Relaxed crystal structures

PbNi2HfO6 (R3), relaxed in r2SCAN+U:
{"group": "R3", "cell": {"a": 5.296, "c": 14.262}, "sites": [["Ni", "3a", 0, 0, 0], ["Ni", "3a", 0, 0, 0.4987], ["Pb", "3a", 0, 0, 0.2076], ["Hf", "3a", 0, 0, 0.7059], ["O", "9b", 0.0298, 0.3825, 0.2665], ["O", "9b", 0.639, 0.9769, 0.7644]]}

PbNi2TiO6 (R3), relaxed in r2SCAN+U:
{"group": "R3", "cell": {"a": 5.207, "c": 14.022}, "sites": [["Ni", "3a", 0, 0, 0], ["Ni", "3a", 0, 0, 0.4982], ["Pb", "3a", 0, 0, 0.2099], ["Ti", "3a", 0, 0, 0.706], ["O", "9b", 0.0357, 0.3886, 0.2681], ["O", "9b", 0.6587, 0.9772, 0.7628]]}

BiNi2ScO6 (Pmc21), relaxed in r2SCAN+U:
{"group": "Pmc2_1", "cell": {"a": 7.503, "b": 5.125, "c": 5.492}, "sites": [["Bi", "2a", 0, 0.2371, 0], ["Ni", "4c", 0.2636, 0.246, 0.4382], ["Sc", "2b", 0.5, 0.2777, 0.8595], ["O", "2a", 0, 0.3506, 0.4063], ["O", "2b", 0.5, 0.1101, 0.4976], ["O", "4c", 0.2079, 0.0692, 0.7548], ["O", "4c", 0.3226, 0.4422, 0.1272]]}
